Relaxed structures: P-3m1 BaMg2Bi2(0001) on Pmna PdP2O6(010)

5 cells of BaMg2Bi2(0001) on 2 of PdP2O6(010), with [1-100] along [001]; the film is strained by +3.2% and −1.5% in the plane and −0.5% along its normal. The learned potential PET-MAD placed the film on the substrate, for up to three pairs of terminations. DFT then relaxed up to 6 Å on each side of the interface, with the rest of the substrate held and the rest of the film rigid, and the same atoms of each slab alone.

The interface (15 Ba, 30 Bi, 30 Mg, 120 O, 40 P and 20 Pd atoms), relaxed in r2SCAN+rVV10:
255
Lattice="-8.2961 0 0 -4.148 -12.543 0 0 0 64" pbc="T T F"
O -8.867 -11.429 7.704
O -4.719 -11.429 7.704
O -11.393 -9.399 7.839
O -7.245 -9.399 7.839
O -9.8 -7.338 7.777
O -5.652 -7.338 7.777
P -8.259 -10.414 8.554
P -4.111 -10.414 8.554
P -10.391 -8.402 8.585
P -6.243 -8.402 8.585
O -9.319 -9.408 9.22
O -5.171 -9.408 9.22
O -11.581 -10.944 9.761
O -7.433 -10.944 9.761
O -7.071 -7.906 9.806
O -2.923 -7.906 9.806
Pd -12.365 -12.437 10.713
Pd -8.216 -12.437 10.713
Pd -6.289 -6.384 10.707
Pd -2.141 -6.384 10.707
O -9.668 -4.856 11.844
O -5.52 -4.856 11.844
O -9.104 -11.106 11.948
O -4.956 -11.106 11.948
O -4.856 -1.411 11.851
O -0.708 -1.411 11.851
O -9.549 -7.703 11.965
O -5.401 -7.703 11.965
O -7.261 -3.134 12.247
O -3.113 -3.134 12.247
O -7.258 -9.406 12.28
O -3.11 -9.406 12.28
P -6.228 -4.13 12.942
P -2.079 -4.13 12.942
P -8.294 -2.142 12.945
P -4.146 -2.142 12.945
P -8.3 -10.377 12.984
P -4.152 -10.377 12.984
P -10.364 -8.438 12.987
P -6.216 -8.438 12.987
O -5.188 -3.135 13.637
O -1.04 -3.135 13.637
O -9.333 -9.409 13.719
O -5.185 -9.409 13.719
O -11.677 -11.122 14.022
O -7.529 -11.122 14.022
O -6.989 -7.692 14.022
O -2.841 -7.692 14.022
O -6.989 -4.851 14.022
O -2.841 -4.851 14.022
O -7.529 -1.421 14.022
O -3.381 -1.421 14.022
Pd -6.222 -6.271 15.199
Pd -2.074 -6.271 15.199
Pd -4.148 0 15.199
Pd 0 0 15.199
O -9.064 -11.122 16.376
O -4.915 -11.122 16.376
O -9.603 -7.692 16.376
O -5.455 -7.692 16.376
O -9.603 -4.851 16.376
O -5.455 -4.851 16.376
O -4.915 -1.421 16.376
O -0.767 -1.421 16.376
O -7.259 -9.407 16.724
O -3.111 -9.407 16.724
O -7.259 -3.136 16.724
O -3.111 -3.136 16.724
P -8.296 -10.387 17.427
P -4.148 -10.387 17.427
P -10.37 -8.427 17.427
P -6.222 -8.427 17.427
P -6.222 -4.116 17.427
P -2.074 -4.116 17.427
P -8.296 -2.156 17.427
P -4.148 -2.156 17.427
O -9.333 -9.407 18.131
O -5.185 -9.407 18.131
O -5.185 -3.136 18.131
O -1.037 -3.136 18.131
O -11.677 -11.122 18.478
O -7.529 -11.122 18.478
O -6.989 -7.692 18.478
O -2.841 -7.692 18.478
O -6.989 -4.851 18.478
O -2.841 -4.851 18.478
O -7.529 -1.421 18.478
O -3.381 -1.421 18.478
Pd -6.222 -6.271 19.655
Pd -2.074 -6.271 19.655
Pd -4.148 0 19.655
Pd 0 0 19.655
O -9.064 -11.122 20.832
O -4.915 -11.122 20.832
O -9.603 -7.692 20.832
O -5.455 -7.692 20.832
O -9.603 -4.851 20.832
O -5.455 -4.851 20.832
O -4.915 -1.421 20.832
O -0.767 -1.421 20.832
O -7.259 -9.407 21.18
O -3.111 -9.407 21.18
O -7.259 -3.136 21.18
O -3.111 -3.136 21.18
P -8.296 -10.387 21.883
P -4.148 -10.387 21.883
P -10.37 -8.427 21.883
P -6.222 -8.427 21.883
P -6.222 -4.116 21.883
P -2.074 -4.116 21.883
P -8.296 -2.156 21.883
P -4.148 -2.156 21.883
O -9.333 -9.407 22.587
O -5.185 -9.407 22.587
O -5.185 -3.136 22.587
O -1.037 -3.136 22.587
O -11.677 -11.122 22.934
O -7.529 -11.122 22.934
O -6.989 -7.692 22.934
O -2.841 -7.692 22.934
O -6.989 -4.851 22.934
O -2.841 -4.851 22.934
O -7.529 -1.421 22.934
O -3.381 -1.421 22.934
Pd -6.222 -6.271 24.111
Pd -2.074 -6.271 24.111
Pd -4.148 0 24.111
Pd 0 0 24.111
O -9.044 -11.145 25.323
O -4.919 -11.129 25.309
O -9.625 -7.689 25.32
O -5.464 -7.66 25.326
O -9.592 -4.865 25.282
O -5.467 -4.858 25.298
O -4.918 -1.418 25.281
O -0.782 -1.412 25.28
O -7.264 -9.39 25.622
O -3.122 -3.159 25.585
O -7.256 -3.114 25.594
O -11.408 -9.428 25.668
P -6.241 -4.103 26.336
P -2.084 -4.125 26.322
P -8.302 -2.156 26.325
P -4.138 -2.167 26.319
P -8.27 -10.386 26.353
P -4.171 -10.389 26.372
P -10.371 -8.444 26.373
P -6.243 -8.408 26.36
O -5.186 -3.131 27.04
O -1.046 -3.141 27.024
O -9.322 -9.426 27.069
O -5.204 -9.39 27.064
O -7.49 -11.071 27.432
O -7.012 -7.723 27.444
O -7.037 -4.795 27.391
O -2.858 -4.85 27.378
O -3.336 -1.454 27.36
O -7.542 -1.429 27.395
O -11.77 -11.107 27.485
O -2.804 -7.746 27.477
Pd -0.257 -0.029 28.529
Pd -8.201 -12.529 28.62
Pd -10.296 -6.28 28.6
Pd -6.43 -6.268 28.711
O -1.072 -1.479 29.686
O -9.595 -4.855 29.837
O -4.827 -1.361 29.873
O -5.803 -4.914 30.079
O -3.263 -3.309 30.23
O -7.385 -2.951 30.209
P -8.563 -2.056 30.805
P -2.129 -4.214 30.901
P -4.16 -2.18 30.924
P -6.449 -3.966 31.023
O -1.188 -3.109 31.577
O -5.306 -3.03 31.635
O -8.011 -1.13 31.838
O -2.725 -5.066 31.968
O -3.399 -1.502 32.01
O -7.187 -4.47 32.215
Mg -7.786 -0.207 33.49
Mg -2.903 -5.962 33.692
Mg -3.112 -1.354 33.92
Mg -7.048 -8.791 34.111
Mg -7.159 -4.003 34.099
Bi -9.858 -8.518 34.636
Bi -5.788 -11.366 34.777
Bi -5.619 -6.375 34.943
Bi -1.579 -3.712 35.146
Bi -5.8 -1.438 35.085
Ba -8.615 -11.294 36.956
Ba -4.329 -8.863 37.041
Ba -8.509 -6.279 37.125
Ba -4.403 -3.85 37.132
Ba -8.586 -1.245 37.176
Bi -11.352 -11.338 39.309
Bi -7.204 -8.829 39.309
Bi -3.056 -6.321 39.309
Bi -7.204 -3.812 39.309
Bi -3.056 -1.304 39.309
Mg -5.847 -11.338 40.233
Mg -9.995 -8.829 40.233
Mg -5.847 -6.321 40.233
Mg -1.699 -3.812 40.233
Mg -5.847 -1.304 40.233
Mg -11.319 -11.338 42.249
Mg -7.171 -8.83 42.249
Mg -3.023 -6.321 42.249
Mg -7.171 -3.813 42.249
Mg -3.023 -1.304 42.249
Bi -5.815 -11.338 43.173
Bi -9.963 -8.829 43.173
Bi -5.815 -6.321 43.173
Bi -1.667 -3.812 43.173
Bi -5.815 -1.303 43.173
Ba -8.583 -11.338 45.347
Ba -4.435 -8.829 45.347
Ba -8.583 -6.321 45.347
Ba -4.435 -3.812 45.347
Ba -8.583 -1.304 45.347
Bi -11.352 -11.338 47.518
Bi -7.204 -8.829 47.518
Bi -3.056 -6.321 47.518
Bi -7.204 -3.812 47.518
Bi -3.056 -1.304 47.518
Mg -5.847 -11.338 48.442
Mg -9.995 -8.829 48.442
Mg -5.847 -6.321 48.442
Mg -1.699 -3.812 48.442
Mg -5.847 -1.304 48.442
Mg -11.319 -11.338 50.459
Mg -7.171 -8.83 50.459
Mg -3.023 -6.321 50.459
Mg -7.171 -3.813 50.459
Mg -3.023 -1.304 50.459
Bi -5.815 -11.338 51.383
Bi -9.963 -8.829 51.383
Bi -5.815 -6.321 51.383
Bi -1.667 -3.812 51.383
Bi -5.815 -1.303 51.383
Ba -8.603 -11.337 53.574
Ba -4.455 -8.828 53.574
Ba -8.603 -6.32 53.574
Ba -4.455 -3.811 53.574
Ba -8.603 -1.303 53.574
Bi -11.375 -11.344 55.861
Bi -7.227 -8.835 55.861
Bi -3.079 -6.327 55.861
Bi -7.227 -3.818 55.861
Bi -3.079 -1.309 55.861
Mg -5.88 -11.341 56.391
Mg -10.028 -8.832 56.391
Mg -5.88 -6.323 56.391
Mg -1.732 -3.815 56.391
Mg -5.88 -1.306 56.391

The slab of Pmna PdP2O6(010) alone (120 O, 40 P and 20 Pd atoms), relaxed in r2SCAN+rVV10:
180
Lattice="-8.2961 0 0 -4.148 -12.543 0 0 0 38.4" pbc="T T F"
O -8.867 -11.429 7.029
O -4.719 -11.429 7.029
O -9.8 -7.338 7.102
O -5.652 -7.338 7.102
O -11.393 -9.399 7.165
O -7.245 -9.399 7.165
P -8.259 -10.414 7.879
P -4.111 -10.414 7.879
P -10.391 -8.402 7.91
P -6.243 -8.402 7.91
O -9.319 -9.408 8.545
O -5.171 -9.408 8.545
O -11.581 -10.944 9.087
O -7.433 -10.944 9.087
O -7.071 -7.906 9.132
O -2.923 -7.906 9.132
Pd -12.365 -12.437 10.039
Pd -8.216 -12.437 10.039
Pd -6.289 -6.384 10.032
Pd -2.141 -6.384 10.032
O -9.668 -4.856 11.169
O -5.52 -4.856 11.169
O -4.856 -1.411 11.177
O -0.708 -1.411 11.177
O -9.104 -11.106 11.274
O -4.956 -11.106 11.274
O -9.549 -7.703 11.29
O -5.401 -7.703 11.29
O -7.258 -9.406 11.605
O -3.11 -9.406 11.605
O -7.261 -3.134 11.572
O -3.113 -3.134 11.572
P -8.3 -10.377 12.31
P -4.152 -10.377 12.31
P -10.364 -8.438 12.313
P -6.216 -8.438 12.313
P -6.228 -4.13 12.267
P -2.079 -4.13 12.267
P -8.294 -2.142 12.271
P -4.146 -2.142 12.271
O -9.333 -9.409 13.044
O -5.185 -9.409 13.044
O -5.188 -3.135 12.963
O -1.04 -3.135 12.963
O -11.677 -11.122 13.347
O -7.529 -11.122 13.347
O -6.989 -7.692 13.347
O -2.841 -7.692 13.347
O -6.989 -4.851 13.347
O -2.841 -4.851 13.347
O -7.529 -1.421 13.347
O -3.381 -1.421 13.347
Pd -6.222 -6.271 14.524
Pd -2.074 -6.271 14.524
Pd -4.148 0 14.524
Pd 0 0 14.524
O -9.064 -11.122 15.702
O -4.915 -11.122 15.702
O -9.603 -7.692 15.702
O -5.455 -7.692 15.702
O -9.603 -4.851 15.702
O -5.455 -4.851 15.702
O -4.915 -1.421 15.702
O -0.767 -1.421 15.702
O -7.259 -9.407 16.049
O -3.111 -9.407 16.049
O -7.259 -3.136 16.049
O -3.111 -3.136 16.049
P -8.296 -10.387 16.753
P -4.148 -10.387 16.753
P -10.37 -8.427 16.753
P -6.222 -8.427 16.753
P -6.222 -4.116 16.753
P -2.074 -4.116 16.753
P -8.296 -2.156 16.753
P -4.148 -2.156 16.753
O -9.333 -9.407 17.456
O -5.185 -9.407 17.456
O -5.185 -3.136 17.456
O -1.037 -3.136 17.456
O -11.677 -11.122 17.803
O -7.529 -11.122 17.803
O -6.989 -7.692 17.803
O -2.841 -7.692 17.803
O -6.989 -4.851 17.803
O -2.841 -4.851 17.803
O -7.529 -1.421 17.803
O -3.381 -1.421 17.803
Pd -6.222 -6.271 18.98
Pd -2.074 -6.271 18.98
Pd -4.148 0 18.98
Pd 0 0 18.98
O -9.064 -11.122 20.158
O -4.915 -11.122 20.158
O -9.603 -7.692 20.158
O -5.455 -7.692 20.158
O -9.603 -4.851 20.158
O -5.455 -4.851 20.158
O -4.915 -1.421 20.158
O -0.767 -1.421 20.158
O -7.259 -9.407 20.505
O -3.111 -9.407 20.505
O -7.259 -3.136 20.505
O -3.111 -3.136 20.505
P -8.296 -10.387 21.209
P -4.148 -10.387 21.209
P -10.37 -8.427 21.209
P -6.222 -8.427 21.209
P -6.222 -4.116 21.209
P -2.074 -4.116 21.209
P -8.296 -2.156 21.209
P -4.148 -2.156 21.209
O -9.333 -9.407 21.912
O -5.185 -9.407 21.912
O -5.185 -3.136 21.912
O -1.037 -3.136 21.912
O -11.677 -11.122 22.259
O -7.529 -11.122 22.259
O -6.989 -7.692 22.259
O -2.841 -7.692 22.259
O -6.989 -4.851 22.259
O -2.841 -4.851 22.259
O -7.529 -1.421 22.259
O -3.381 -1.421 22.259
Pd -6.222 -6.271 23.437
Pd -2.074 -6.271 23.437
Pd -4.148 0 23.437
Pd 0 0 23.437
O -4.949 -1.438 24.549
O -9.575 -4.837 24.557
O -5.427 -4.836 24.557
O -0.801 -1.438 24.55
O -9.017 -11.154 24.701
O -4.87 -11.154 24.7
O -9.64 -7.656 24.698
O -5.493 -7.657 24.698
O -7.262 -3.137 24.886
O -3.114 -3.136 24.886
O -11.404 -9.404 25.052
O -7.256 -9.404 25.052
P -6.217 -4.109 25.601
P -2.07 -4.108 25.601
P -8.306 -2.161 25.598
P -4.158 -2.161 25.597
P -8.282 -10.395 25.763
P -4.134 -10.395 25.762
P -10.376 -8.412 25.761
P -6.228 -8.413 25.762
O -5.187 -3.135 26.317
O -1.04 -3.135 26.318
O -9.33 -9.404 26.441
O -5.181 -9.404 26.441
O -7.018 -4.87 26.616
O -2.871 -4.87 26.616
O -7.507 -1.394 26.609
O -3.36 -1.394 26.608
O -11.711 -11.091 26.876
O -7.564 -11.09 26.878
O -6.947 -7.714 26.874
O -2.8 -7.714 26.873
Pd -6.191 -6.138 27.923
Pd -2.044 -6.138 27.923
Pd -4.206 -0.121 27.907
Pd -0.056 -0.121 27.908
O -9.542 -4.643 28.832
O -5.392 -4.643 28.832
O -5.026 -1.619 28.794
O -0.875 -1.617 28.798
O -7.283 -3.126 29.359
O -3.135 -3.122 29.359
P -6.224 -4.122 30.035
P -2.078 -4.121 30.034
P -8.344 -2.117 30.012
P -4.198 -2.114 30.009
O -5.209 -3.11 30.749
O -1.062 -3.111 30.75
O -7.735 -1.088 30.847
O -3.591 -1.081 30.84
O -6.833 -5.127 30.896
O -2.69 -5.125 30.894

The strained slab of P-3m1 BaMg2Bi2(0001) alone (15 Ba, 30 Bi and 30 Mg atoms), relaxed in r2SCAN+rVV10:
75
Lattice="-8.2961 0 0 -4.148 -12.543 0 0 0 35.84" pbc="T T F"
Mg -11.276 -11.346 6.852
Mg -7.128 -8.837 6.852
Mg -2.98 -6.328 6.852
Mg -7.128 -3.82 6.852
Mg -2.98 -1.311 6.852
Bi -5.779 -11.345 7.41
Bi -9.928 -8.836 7.41
Bi -5.779 -6.328 7.41
Bi -1.631 -3.819 7.41
Bi -5.779 -1.311 7.409
Ba -8.549 -11.345 9.71
Ba -4.401 -8.837 9.71
Ba -8.549 -6.328 9.71
Ba -4.401 -3.82 9.71
Ba -8.549 -1.311 9.711
Bi -11.348 -11.346 11.882
Bi -7.2 -8.837 11.882
Bi -3.052 -6.329 11.882
Bi -7.2 -3.82 11.882
Bi -3.052 -1.311 11.882
Mg -5.843 -11.346 12.806
Mg -9.991 -8.837 12.806
Mg -5.843 -6.329 12.806
Mg -1.695 -3.82 12.806
Mg -5.843 -1.312 12.806
Mg -11.315 -11.346 14.823
Mg -7.167 -8.838 14.823
Mg -3.019 -6.329 14.823
Mg -7.167 -3.82 14.823
Mg -3.019 -1.312 14.823
Bi -5.811 -11.345 15.747
Bi -9.959 -8.837 15.747
Bi -5.811 -6.328 15.747
Bi -1.663 -3.82 15.747
Bi -5.811 -1.311 15.747
Ba -8.579 -11.346 17.92
Ba -4.431 -8.837 17.92
Ba -8.579 -6.329 17.92
Ba -4.431 -3.82 17.92
Ba -8.579 -1.311 17.92
Bi -11.348 -11.346 20.091
Bi -7.2 -8.837 20.091
Bi -3.052 -6.329 20.091
Bi -7.2 -3.82 20.091
Bi -3.052 -1.311 20.091
Mg -5.843 -11.346 21.016
Mg -9.991 -8.837 21.016
Mg -5.843 -6.329 21.016
Mg -1.695 -3.82 21.016
Mg -5.843 -1.312 21.016
Mg -11.315 -11.346 23.032
Mg -7.167 -8.838 23.032
Mg -3.019 -6.329 23.032
Mg -7.167 -3.82 23.032
Mg -3.019 -1.312 23.032
Bi -5.811 -11.345 23.956
Bi -9.959 -8.837 23.956
Bi -5.811 -6.328 23.956
Bi -1.663 -3.82 23.956
Bi -5.811 -1.311 23.956
Ba -8.599 -11.345 26.148
Ba -4.451 -8.836 26.148
Ba -8.599 -6.328 26.148
Ba -4.451 -3.819 26.148
Ba -8.599 -1.31 26.148
Bi -11.371 -11.351 28.434
Bi -7.223 -8.843 28.434
Bi -3.075 -6.334 28.434
Bi -7.223 -3.826 28.434
Bi -3.075 -1.317 28.434
Mg -5.877 -11.348 28.965
Mg -10.025 -8.84 28.965
Mg -5.877 -6.331 28.965
Mg -1.729 -3.822 28.965
Mg -5.877 -1.314 28.965
